Relaxed surfaces of Tl5Se2Br (I4/mcm)

Miller indices refer to the conventional cell with roughly a = 8.6 Å, c = 12.8 Å. A slab's termination, or an adsorbate's site, needn't be the most stable one. Unless it was free, the lattice is the bulk crystal's, which may come from another functional.

A (001) slab (4 Br, 8 Se and 20 Tl atoms), relaxed in r2SCAN+rVV10 with the first 10 atoms held:
32
Lattice="8.6181 0 0 0 8.6181 0 0 0 27.3354" pbc="T T F"
Tl 3.04 1.269 12.324
Tl 7.349 3.04 12.324
Tl 1.269 5.578 12.324
Tl 5.578 7.349 12.324
Br 0 0 13.668
Br 4.309 4.309 13.668
Tl 5.578 1.269 15.012
Tl 1.269 3.04 15.012
Tl 7.349 5.578 15.012
Tl 3.04 7.349 15.012
Br 0 0 7.368
Tl 2.909 1.093 8.512
Tl 7.526 2.909 8.512
Tl 1.093 5.709 8.512
Tl 5.709 7.526 8.512
Tl 4.309 4.309 10.045
Se 5.676 1.392 10.444
Se 1.392 2.942 10.444
Se 7.226 5.676 10.444
Se 2.942 7.226 10.444
Tl 0 0 10.544
Tl 4.309 4.309 16.791
Se 2.917 1.367 16.892
Se 7.251 2.917 16.892
Se 1.367 5.701 16.892
Se 5.701 7.251 16.892
Tl 0 0 17.29
Tl 5.402 1.4 18.823
Tl 1.4 3.216 18.823
Tl 7.218 5.402 18.823
Tl 3.216 7.218 18.823
Br 4.309 4.309 19.967

A (112) slab (6 Br, 12 Se and 30 Tl atoms), relaxed in r2SCAN+rVV10:
48
Lattice="8.8863 0 0 0 12.1878 0 0 0 27.7059" pbc="T T F"
Tl 8.846 0.031 7.345
Tl 2.24 3.232 7.975
Se 8.29 2.873 8.15
Tl 5.719 4.799 8.109
Tl 5.459 1.291 8.25
Tl 0.309 8.915 9.172
Br 2.345 0.054 9.337
Br 2.327 6.105 9.273
Tl 4.45 9.145 9.288
Se 6.876 7.164 9.538
Se 6.961 11.151 9.516
Tl 8.341 4.861 10.703
Tl 8.262 1.319 10.848
Se 5.487 3.061 10.769
Tl 2.506 3.035 11.368
Tl 4.681 6.109 11.544
Tl 4.723 12.153 11.633
Tl 6.983 9.123 12.088
Se 3.995 9.136 12.462
Tl 1.273 10.915 12.494
Tl 1.273 7.363 12.551
Tl 5.267 3.097 13.801
Se 2.618 1.109 13.853
Tl 8.855 3.097 13.904
Se 2.618 4.976 13.853
Br 7.061 6.098 13.853
Br 7.061 12.169 13.853
Tl 3.963 7.363 15.155
Se 1.24 9.136 15.244
Tl 3.963 10.915 15.212
Tl 7.139 9.123 15.618
Tl 0.513 12.153 16.073
Tl 0.555 6.109 16.162
Tl 2.73 3.035 16.338
Tl 5.86 1.319 16.858
Se 8.635 3.061 16.937
Tl 5.781 4.861 17.003
Se 7.246 7.164 18.168
Se 7.161 11.151 18.19
Br 2.89 0.054 18.369
Br 2.908 6.105 18.433
Tl 0.786 9.145 18.418
Tl 4.927 8.915 18.534
Tl 8.663 1.291 19.456
Se 5.832 2.873 19.556
Tl 8.403 4.799 19.597
Tl 2.996 3.232 19.731
Tl 5.276 0.031 20.361

A (101) slab (8 Br, 16 Se and 40 Tl atoms), relaxed in r2SCAN+rVV10:
64
Lattice="8.8863 0 0 -0.5284 15.0742 0 0 0 28.7442" pbc="T T F"
Tl 0.479 10.783 7.314
Tl 4.256 12.665 7.255
Tl 5.061 3.161 7.397
Se 0.758 8.03 8.435
Se 5.418 0.267 8.472
Tl 6.696 7.52 8.664
Tl 2.402 0.078 8.847
Br 6.511 11.187 8.796
Br 2.379 3.469 8.986
Tl 3.395 9.16 9.443
Tl 8.064 1.729 9.468
Se 6.751 4.386 9.646
Se 2.256 11.964 9.563
Tl 0.552 5.956 10.553
Tl 4.188 5.923 10.689
Tl -0.068 9.848 10.775
Tl 8.327 13.496 10.797
Tl 4.69 2.234 10.934
Tl 4.674 13.579 10.875
Se 6.81 7.609 11.821
Se 2.561 0.026 11.96
Tl 5.456 10.319 12.224
Tl 1.246 2.761 12.282
Br 2.338 8.563 12.489
Br 7.166 0.949 12.574
Tl 6.967 4.58 12.838
Tl 2.216 12.056 12.905
Se 3.93 4.295 13.268
Se 8.112 11.879 13.354
Tl 1.286 5.708 14.302
Tl 4.696 7.264 14.274
Tl 8.164 8.794 14.31
Tl 3.95 1.244 14.442
Tl 5.43 13.231 14.435
Tl 0.011 14.761 14.47
Se 5.481 10.147 15.39
Se 1.306 2.657 15.476
Tl 2.492 9.969 15.839
Tl 7.156 2.371 15.906
Br 6.956 6.003 16.17
Br 2.369 13.462 16.256
Tl 3.99 4.19 16.462
Tl 8.138 11.706 16.521
Se 2.674 6.926 16.785
Se 6.784 14.416 16.923
Tl 0.546 4.717 17.81
Tl 0.033 8.446 17.869
Tl 5.266 8.529 17.947
Tl 4.775 12.177 17.969
Tl 1.048 1.028 18.056
Tl 4.684 0.995 18.191
Se 7.371 2.565 19.098
Se 2.451 10.062 19.181
Tl 6.058 5.222 19.276
Tl 1.313 12.866 19.301
Br 2.856 3.482 19.758
Tl 2.833 6.873 19.897
Br 7.083 10.838 19.948
Tl 6.898 14.506 20.08
Se -0.182 6.684 20.272
Se 3.95 13.996 20.309
Tl 0.175 3.79 21.347
Tl 4.229 11.243 21.431
Tl 0.451 9.36 21.489

A (001) slab (6 Br, 12 Se and 30 Tl atoms), relaxed in r2SCAN+rVV10 with the first 18 atoms held:
48
Lattice="8.6181 0 0 0 8.6181 0 0 0 33.8031" pbc="T T F"
Br 0 0 13.668
Br 4.309 4.309 13.668
Tl 5.578 1.269 15.012
Tl 1.269 3.04 15.012
Tl 7.349 5.578 15.012
Tl 3.04 7.349 15.012
Tl 0 0 16.902
Se 2.948 1.361 16.902
Se 7.258 2.948 16.902
Tl 4.309 4.309 16.902
Se 1.361 5.67 16.902
Se 5.67 7.258 16.902
Tl 5.578 1.269 18.791
Tl 1.269 3.04 18.791
Tl 7.349 5.578 18.791
Tl 3.04 7.349 18.791
Br 0 0 20.135
Br 4.309 4.309 20.135
Br 0 0 7.371
Tl 2.904 1.059 8.517
Tl 7.56 2.904 8.517
Tl 1.059 5.714 8.517
Tl 5.714 7.56 8.517
Tl 4.309 4.309 9.703
Se 5.67 1.439 10.444
Se 1.439 2.948 10.444
Se 7.179 5.67 10.444
Se 2.948 7.179 10.444
Tl 0 0 10.583
Tl 3.113 1.329 12.334
Tl 7.289 3.113 12.334
Tl 1.329 5.505 12.334
Tl 5.505 7.289 12.334
Tl 3.113 1.329 21.469
Tl 7.289 3.113 21.469
Tl 1.329 5.505 21.469
Tl 5.505 7.289 21.469
Tl 0 0 23.22
Se 5.67 1.439 23.36
Se 1.439 2.948 23.36
Se 7.179 5.67 23.36
Se 2.948 7.179 23.36
Tl 4.309 4.309 24.1
Tl 2.904 1.059 25.286
Tl 7.56 2.904 25.286
Tl 1.059 5.714 25.286
Tl 5.714 7.56 25.286
Br 0 0 26.432
